Relaxed point defects in V4GaC3 (P63/mmc)

Each is one defect in a periodic cell, named by the atoms that it adds and removes. Nearby atoms may have rearranged, and its site needn't be the most stable one. Unless it was free, the lattice is the bulk crystal's, which may come from another functional.

One interstitial Co atom (C42CoGa14V56), relaxed in LDA with the lattice free:
113
Lattice="7.1983 -2.4896 0 1.4313 -7.4929 0 0 0 -22.1906" pbc="T T T"
C 4.31 -7.492 -22.169
C 7.186 -7.493 -22.17
C 2.871 -4.998 -22.17
C 5.751 -4.994 -22.172
C 1.43 -2.5 -22.168
C 4.312 -2.499 -22.169
C 7.195 -2.493 -22.172
V 5.747 -8.326 -20.952
V 1.429 -5.833 -20.956
V 4.311 -5.83 -20.956
V 7.191 -5.824 -20.954
V 2.872 -3.332 -20.954
V 5.753 -3.329 -20.956
V 1.436 -0.835 -20.954
C 7.188 -9.157 -19.766
C 2.869 -6.663 -19.766
C 5.75 -6.66 -19.765
C 1.432 -4.167 -19.766
C 4.312 -4.163 -19.766
C 7.193 -4.16 -19.766
C 2.875 -1.667 -19.765
V 4.309 -7.494 -18.722
V 7.19 -7.492 -18.722
V 2.871 -4.998 -18.722
V 5.752 -4.994 -18.722
V 1.434 -2.502 -18.722
V 4.315 -2.498 -18.722
V 7.195 -2.494 -18.722
Ga 5.75 -8.327 -16.649
Ga 1.432 -5.833 -16.649
Ga 4.312 -5.83 -16.649
Ga 7.192 -5.827 -16.649
Ga 2.875 -3.334 -16.649
Ga 5.756 -3.33 -16.649
Ga 1.437 -0.837 -16.649
V 4.309 -7.494 -14.576
V 7.19 -7.492 -14.575
V 2.871 -4.998 -14.575
V 5.752 -4.994 -14.575
V 1.434 -2.502 -14.576
V 4.315 -2.498 -14.576
V 7.195 -2.494 -14.575
C 7.188 -9.157 -13.531
C 2.869 -6.663 -13.531
C 5.75 -6.66 -13.532
C 1.432 -4.167 -13.531
C 4.312 -4.163 -13.531
C 7.193 -4.16 -13.531
C 2.875 -1.667 -13.533
V 5.747 -8.326 -12.345
V 1.429 -5.833 -12.341
V 4.311 -5.83 -12.341
V 7.191 -5.824 -12.343
V 2.872 -3.332 -12.343
V 5.753 -3.329 -12.341
V 1.436 -0.835 -12.343
C 4.31 -7.492 -11.129
C 7.186 -7.493 -11.128
C 2.871 -4.998 -11.128
C 5.751 -4.994 -11.125
C 1.43 -2.5 -11.129
C 4.312 -2.499 -11.128
C 7.195 -2.493 -11.125
V 7.181 -9.16 -9.903
V 2.873 -6.663 -9.902
V 5.751 -6.659 -9.909
V 1.427 -4.168 -9.907
V 4.31 -4.17 -9.913
V 7.19 -4.153 -9.912
V 2.872 -1.658 -9.918
C 5.756 -8.336 -8.712
C 1.428 -5.839 -8.722
C 4.317 -5.822 -8.713
C 7.2 -5.828 -8.712
C 2.859 -3.347 -8.736
C 5.746 -3.327 -8.715
C 1.439 -0.816 -8.723
V 4.329 -7.49 -7.683
V 7.207 -7.504 -7.672
V 2.862 -5.012 -7.66
V 5.768 -4.987 -7.67
V 1.437 -2.459 -7.707
V 4.26 -2.525 -7.692
V 7.189 -2.489 -7.655
Co 8.224 -8.066 -5.553
Ga 2.937 -6.81 -5.553
Ga 6.046 -6.701 -5.553
Ga 4.357 -4.543 -5.553
Ga 7.276 -4.239 -5.553
Ga 1.958 -3.631 -5.553
Ga 5.528 -2.317 -5.553
Ga 3.041 -1.428 -5.553
V 7.189 -2.489 -3.451
V 4.329 -7.49 -3.424
V 7.207 -7.504 -3.434
V 2.862 -5.012 -3.446
V 5.768 -4.987 -3.437
V 1.437 -2.459 -3.4
V 4.26 -2.525 -3.415
C 5.756 -8.336 -2.395
C 1.428 -5.839 -2.385
C 4.317 -5.822 -2.394
C 7.2 -5.828 -2.394
C 2.859 -3.347 -2.371
C 5.746 -3.327 -2.392
C 1.439 -0.816 -2.384
V 7.181 -9.16 -1.204
V 2.873 -6.663 -1.205
V 5.751 -6.659 -1.198
V 1.427 -4.168 -1.2
V 4.31 -4.17 -1.194
V 7.19 -4.153 -1.194
V 2.872 -1.658 -1.189
